Relaxed surfaces of Al3Te4Ga (P3m1)

Miller indices refer to the conventional cell with roughly a = 4.1 Å, c = 17.2 Å. A slab's termination, or an adsorbate's site, needn't be the most stable one. Unless it was free, the lattice is the bulk crystal's, which may come from another functional.

A (0001) slab (3 Al, 1 Ga and 4 Te atoms), relaxed in r2SCAN+rVV10 with the first 4 atoms held:
8
Lattice="4.0751 0 0 -2.0376 3.5292 0 0 0 27.9735" pbc="T T F"
Al 0 2.353 10.96
Te 2.038 1.176 12.233
Te 0 2.353 15.838
Al 2.038 1.176 17.098
Te 2.038 1.176 7.135
Al 0 2.353 8.398
Ga 2.038 1.176 19.572
Te 0 2.353 20.833

A (11-20) slab (18 Al, 6 Ga and 24 Te atoms), relaxed in r2SCAN+rVV10:
48
Lattice="7.0584 0 0 0 17.2873 0 0 0 24.4479" pbc="T T F"
Te 5.678 10.459 6.934
Te 1.379 1.732 6.951
Te 1.366 6.914 6.956
Te 5.705 15.562 7.043
Al 0.575 11.748 7.824
Ga 0.621 14.233 7.824
Al 6.493 3.034 7.852
Al 6.491 5.589 7.85
Al 2.387 3.029 9.012
Al 2.38 5.613 9.012
Al 4.661 11.699 9.014
Ga 4.666 14.191 9.058
Te 4.711 1.675 9.191
Te 4.709 6.961 9.181
Te 2.332 10.367 9.178
Te 2.365 15.577 9.205
Te 1.235 1.825 11.165
Al 5.903 3.034 11.205
Al 5.901 5.607 11.204
Te 1.232 6.822 11.168
Te 5.82 10.512 11.167
Al 1.152 11.713 11.205
Ga 1.152 14.204 11.205
Te 5.828 15.427 11.182
Al 2.374 3.034 13.243
Al 2.372 5.607 13.244
Al 4.681 11.713 13.243
Ga 4.681 14.204 13.243
Te 4.764 1.825 13.282
Te 4.761 6.822 13.28
Te 2.291 10.512 13.281
Te 2.299 15.427 13.266
Te 5.894 15.577 15.243
Te 1.182 1.675 15.257
Te 1.18 6.961 15.267
Te 5.861 10.367 15.27
Al 5.916 3.029 15.436
Al 5.91 5.613 15.436
Al 1.132 11.699 15.434
Ga 1.137 14.191 15.39
Al 2.964 3.034 16.596
Al 2.962 5.589 16.598
Al 4.105 11.748 16.624
Ga 4.15 14.233 16.624
Te 2.176 15.562 17.405
Te 4.909 1.732 17.496
Te 4.895 6.914 17.492
Te 2.149 10.459 17.514

A (0001) slab (3 Al, 1 Ga and 4 Te atoms), relaxed in r2SCAN+rVV10 with the first 4 atoms held:
8
Lattice="4.0751 0 0 -2.0376 3.5292 0 0 0 27.9421" pbc="T T F"
Ga 2.038 1.176 10.867
Te 0 2.353 12.135
Te 2.038 1.176 15.709
Al 0 2.353 16.976
Te 0 2.353 7.137
Al 2.038 1.176 8.392
Al 0 2.353 19.539
Te 2.038 1.176 20.802

A (01-17) slab (36 Al, 12 Ga and 48 Te atoms), relaxed in r2SCAN+rVV10 with the first 40 atoms held:
96
Lattice="8.1503 0 0 -2.0376 30.1521 0 0 0 26.8189" pbc="T T F"
Te 2.038 2.973 11.177
Te 6.113 2.973 11.177
Ga 0 15.857 11.232
Ga 4.075 15.857 11.232
Al 0 1.28 11.545
Al 4.075 1.28 11.545
Te 0 18.512 11.541
Te 4.075 18.512 11.541
Te 0 9.86 11.595
Te 4.075 9.86 11.595
Al 0 27.071 11.622
Al 4.075 27.071 11.622
Te 0 5.865 13.2
Te 4.075 5.865 13.2
Al 0 14.437 13.261
Al 4.075 14.437 13.261
Ga 2.038 18.749 13.255
Ga 6.113 18.749 13.255
Te 2.038 27.308 13.335
Te 6.113 27.308 13.335
Al 2.038 4.171 13.569
Al 6.113 4.171 13.569
Te 2.038 12.751 13.619
Te 6.113 12.751 13.619
Te 2.038 21.404 13.565
Te 6.113 21.404 13.565
Al 2.038 29.963 13.645
Al 6.113 29.963 13.645
Te 2.038 8.757 15.224
Te 6.113 8.757 15.224
Al 2.038 17.329 15.285
Al 6.113 17.329 15.285
Ga 0 21.64 15.278
Ga 4.075 21.64 15.278
Te 2.038 0.048 15.358
Te 6.113 0.048 15.358
Te 0 15.643 15.642
Te 4.075 15.643 15.642
Al 2.038 2.702 15.668
Al 6.113 2.702 15.668
Te 0.092 27.317 7.038
Te 3.981 27.326 7.031
Te 0.123 13.129 7.389
Al 0.515 23.282 7.553
Al 3.569 23.281 7.553
Al 2.042 25.406 7.56
Te 4.221 11.925 7.749
Te 1.802 8.548 7.828
Ga -0.468 10.722 7.955
Al 6.108 26.279 8.119
Te 6.117 22.278 8.157
Te 5.65 7.422 8.636
Al 4.02 9.451 8.953
Te 2.042 21.565 8.997
Te -0.001 0.026 9.136
Te 4.074 0.084 9.135
Ga 2.124 12.93 9.225
Al -0.371 8.655 9.264
Ga 6.189 13.026 9.263
Te 2.091 15.594 9.498
Te 6.085 15.657 9.496
Al 0.037 28.525 9.485
Al 4.037 28.525 9.484
Al 2.04 24.138 9.841
Al 6.108 24.388 9.81
Al 2.042 11.529 11.28
Al 6.143 11.547 11.282
Te -0.013 24.361 11.491
Te 4.086 24.359 11.502
Te 0.041 24.311 15.437
Al 0 7.102 15.507
Al 4.075 7.098 15.508
Te 4.119 24.327 15.493
Ga 6.191 23.741 17.012
Ga 2.077 24.439 17.195
Te 0 3.016 17.383
Te 4.075 3.015 17.383
Al -0.026 20.248 17.353
Al 4.057 20.303 17.39
Al 0 5.708 17.611
Al 4.075 5.708 17.613
Te 2.034 18.56 17.633
Te 6.079 18.565 17.643
Al 2.038 8.966 17.956
Al 6.112 8.966 17.955
Te 1.993 26.895 18.101
Te 0 10.315 18.709
Te 4.075 10.315 18.711
Te 2.036 6.481 19.119
Te 6.113 6.482 19.119
Al 6.163 22.772 19.227
Al 1.907 22.995 19.266
Te 6.396 25.329 19.571
Te 0.019 21.185 19.844
Ga 0.932 25.232 19.76
Te 3.987 21.418 19.854

A (10-17) slab (36 Al, 12 Ga and 48 Te atoms), relaxed in r2SCAN+rVV10 with the first 40 atoms held:
96
Lattice="8.1503 0 0 2.0376 30.1521 0 0 0 26.8447" pbc="T T F"
Te 2.038 11.887 11.177
Te 6.113 11.887 11.177
Al 2.038 29.168 11.25
Al 6.113 29.168 11.25
Al 4.075 13.577 11.541
Al 8.15 13.577 11.541
Te 4.075 5.018 11.621
Te 8.15 5.018 11.621
Al 2.038 17.938 11.617
Al 6.113 17.938 11.617
Te 2.038 26.518 11.567
Te 6.113 26.518 11.567
Te 4.075 8.995 13.2
Te 8.15 8.995 13.2
Ga 4.075 0.436 13.28
Ga 8.15 0.436 13.28
Te 4.075 17.704 13.335
Te 8.15 17.704 13.335
Al 4.075 26.276 13.273
Al 8.15 26.276 13.273
Te 2.038 2.127 13.644
Te 6.113 2.127 13.644
Al 2.038 10.686 13.564
Al 6.113 10.686 13.564
Al 4.075 15.047 13.64
Al 8.15 15.047 13.64
Te 4.075 23.626 13.591
Te 8.15 23.626 13.591
Te 2.038 6.104 15.224
Te 6.113 6.104 15.224
Al 2.038 23.385 15.297
Al 6.113 23.385 15.297
Ga 4.075 27.696 15.303
Ga 8.15 27.696 15.303
Te 2.038 14.813 15.358
Te 6.113 14.813 15.358
Al 2.038 12.155 15.664
Al 6.113 12.155 15.664
Te 2.038 29.388 15.668
Te 6.113 29.388 15.668
Te 2.331 17.674 7.038
Te 6.405 17.667 7.031
Al 4.965 21.704 7.128
Al 9.039 21.703 7.132
Te 8.139 2.182 7.508
Te 3.862 2.569 7.58
Al 4.397 19.263 7.591
Al 8.465 19.261 7.594
Te 6.463 7.092 8.24
Te 2.968 22.984 8.344
Te 7.041 22.982 8.348
Al 1.648 4.14 8.378
Te 4.181 14.803 9.137
Te 8.256 14.806 9.138
Al 1.993 1.63 9.226
Al 6.027 2.063 9.166
Te 2.333 8.104 9.217
Ga 0.548 6.207 9.293
Al 2.159 16.491 9.489
Al 6.231 16.492 9.487
Te 4.077 29.226 9.523
Te 8.12 29.526 9.522
Ga 4.373 6.635 9.6
Al 3.899 20.685 9.71
Al 7.963 20.683 9.712
Ga 1.971 3.291 11.232
Ga 6.116 3.335 11.267
Te 1.898 20.639 11.415
Te 5.972 20.64 11.43
Te 1.971 20.708 15.384
Al 4.076 7.763 15.509
Al 8.151 7.763 15.507
Te 6.059 20.7 15.493
Al 3.952 20.824 17.083
Al 8.113 20.501 17.164
Ga 2.029 24.848 17.325
Te 4.075 11.849 17.384
Te 8.15 11.849 17.383
Ga 6.186 24.79 17.362
Al 4.075 9.161 17.612
Al 8.151 9.16 17.611
Te 4.116 26.491 17.671
Te 8.161 26.561 17.683
Al 2.038 5.91 17.95
Al 6.113 5.908 17.952
Te 8.135 18.103 18.128
Te 4.075 4.557 18.726
Te 8.151 4.558 18.725
Ga 4.062 22.507 18.797
Te 2.038 8.387 19.123
Te 6.113 8.387 19.122
Ga 8.326 21.998 19.23
Te 3.817 19.67 19.453
Al 9.304 19.777 19.703
Te 6.255 23.582 19.785
Te 2.032 23.834 19.784
